Relaxed structures: Pd(001) on LaGaO3(120) (orthorhombic perovskite structure)

The metal film is strained to fit the substrate, and the learned potential PET-MAD placed it. DFT then relaxed the substrate's upper half and the film's two nearest planes, with the rest of the film rigid.

The substrate's slab alone (12 Ga, 12 La and 36 O atoms), relaxed in r2SCAN+rVV10:
60
Lattice="0 5.5075 0 -13.4281 0 0 0 0 28.0436" pbc="T T F"
O -12.5 0.548 5.5
O -5.732 4.667 5.713
La -1.047 5.444 6.385
La -7.69 0.042 6.486
Ga -11.152 5.505 6.522
Ga -4.421 0.019 6.577
O -3.196 1.364 6.61
O -7.574 2.325 6.558
O -0.87 3.146 6.55
O -9.814 4.277 6.776
O -10.318 1.453 7.332
O -3.433 4.195 7.437
Ga -2.248 2.703 7.809
Ga -8.956 2.759 7.796
La -12.398 2.671 7.899
La -5.59 2.873 7.903
O -5.589 0.497 8.012
O -12.283 5.054 8.016
O -1.051 1.226 8.467
O -7.623 4.105 8.588
O -8.114 1.268 8.983
O -1.228 4.042 9.093
O -3.394 2.343 9.405
O -10.064 3.145 9.445
La -10.095 0.018 9.54
Ga -6.723 0.019 9.611
La -3.258 5.47 9.649
Ga -0.018 5.489 9.59
O -12.252 1.498 10.022
O -5.337 4.251 10.165
O -5.845 1.478 10.592
O -12.373 4.235 10.673
La -7.939 2.719 11.008
Ga -11.183 2.722 11.07
Ga -4.468 2.787 11.057
La -1.101 2.768 11.104
O -1.135 0.391 11.199
O -7.812 5.094 11.24
O -9.959 1.285 11.551
O -3.09 4.043 11.651
O -3.536 1.381 12.096
O -10.136 3.969 12.204
O -12.339 2.251 12.639
O -5.586 3.281 12.66
La -5.594 0.139 12.781
La -12.224 5.385 12.814
Ga -8.941 5.469 12.837
Ga -2.232 0.004 12.853
O -7.761 1.46 13.21
O -0.912 4.161 13.288
O -1.343 1.484 13.94
O -10.294 0.419 14.115
Ga -0.027 2.746 14.113
Ga -6.753 2.782 14.07
O -7.981 4.129 14.051
O -3.593 5.072 14.108
La -3.473 2.793 14.176
La -10.112 2.706 14.267
O -5.446 1.878 14.911
O -12.105 3.49 15.021

The substrate's slab alone (12 Ga, 12 La and 36 O atoms), relaxed in r2SCAN+rVV10:
60
Lattice="0 5.5075 0 -13.4281 0 0 0 0 28.0436" pbc="T T F"
O -12.5 0.548 5.5
O -5.732 4.667 5.713
La -1.047 5.444 6.385
La -7.69 0.042 6.486
Ga -11.152 5.505 6.522
Ga -4.421 0.019 6.577
O -3.196 1.364 6.61
O -7.574 2.325 6.558
O -0.87 3.146 6.55
O -9.814 4.277 6.776
O -10.318 1.453 7.332
O -3.433 4.195 7.437
Ga -2.248 2.703 7.809
Ga -8.956 2.759 7.796
La -12.398 2.671 7.899
La -5.59 2.873 7.903
O -5.589 0.497 8.012
O -12.283 5.054 8.016
O -1.051 1.226 8.467
O -7.623 4.105 8.588
O -8.114 1.268 8.983
O -1.228 4.042 9.093
O -3.394 2.343 9.405
O -10.064 3.145 9.445
La -10.095 0.018 9.54
Ga -6.723 0.019 9.611
La -3.258 5.47 9.649
Ga -0.018 5.489 9.59
O -12.252 1.498 10.022
O -5.337 4.251 10.165
O -5.85 1.474 10.592
O -12.371 4.236 10.662
La -7.942 2.717 11.014
Ga -11.18 2.726 11.066
Ga -4.469 2.783 11.055
La -1.099 2.771 11.114
O -1.127 0.389 11.202
O -7.811 5.094 11.242
O -9.967 1.281 11.554
O -3.084 4.038 11.657
O -3.544 1.373 12.084
O -10.136 3.965 12.197
O -12.336 2.276 12.643
O -5.593 3.27 12.656
La -5.599 0.132 12.769
La -12.226 5.406 12.781
Ga -8.945 5.458 12.843
Ga -2.235 0.007 12.856
O -7.768 1.454 13.217
O -0.891 4.182 13.308
O -1.361 1.499 13.905
O -10.316 0.395 14.108
Ga -0.036 2.743 14.129
Ga -6.765 2.779 14.077
O -7.989 4.127 14.05
O -3.608 5.076 14.101
La -3.49 2.796 14.175
La -10.136 2.695 14.271
O -5.458 1.9 14.931
O -12.117 3.356 15.124

The strained film alone (40 Pd atoms), relaxed in r2SCAN+rVV10:
40
Lattice="0 5.5075 0 -13.4281 0 0 0 0 28.0436" pbc="T T F"
Pd -11.216 1.615 17.148
Pd -8.53 1.615 17.148
Pd -5.844 1.615 17.148
Pd -3.159 1.615 17.148
Pd -0.473 1.615 17.148
Pd -11.216 4.369 17.148
Pd -8.53 4.369 17.148
Pd -5.844 4.369 17.148
Pd -3.159 4.369 17.148
Pd -0.473 4.369 17.148
Pd -12.558 0.239 19.106
Pd -9.872 0.239 19.106
Pd -7.186 0.239 19.106
Pd -4.501 0.239 19.106
Pd -1.815 0.239 19.106
Pd -12.558 2.993 19.106
Pd -9.872 2.993 19.106
Pd -7.186 2.993 19.106
Pd -4.501 2.993 19.106
Pd -1.815 2.993 19.106
Pd -11.213 1.617 21.076
Pd -8.528 1.617 21.076
Pd -5.842 1.617 21.076
Pd -3.157 1.617 21.076
Pd -0.471 1.617 21.076
Pd -11.213 4.371 21.076
Pd -8.528 4.371 21.076
Pd -5.842 4.371 21.076
Pd -3.157 4.371 21.076
Pd -0.471 4.371 21.076
Pd -12.556 0.24 23.021
Pd -9.871 0.24 23.021
Pd -7.185 0.24 23.021
Pd -4.499 0.24 23.021
Pd -1.814 0.24 23.021
Pd -12.556 2.994 23.021
Pd -9.871 2.994 23.021
Pd -7.185 2.994 23.021
Pd -4.499 2.994 23.021
Pd -1.814 2.994 23.021
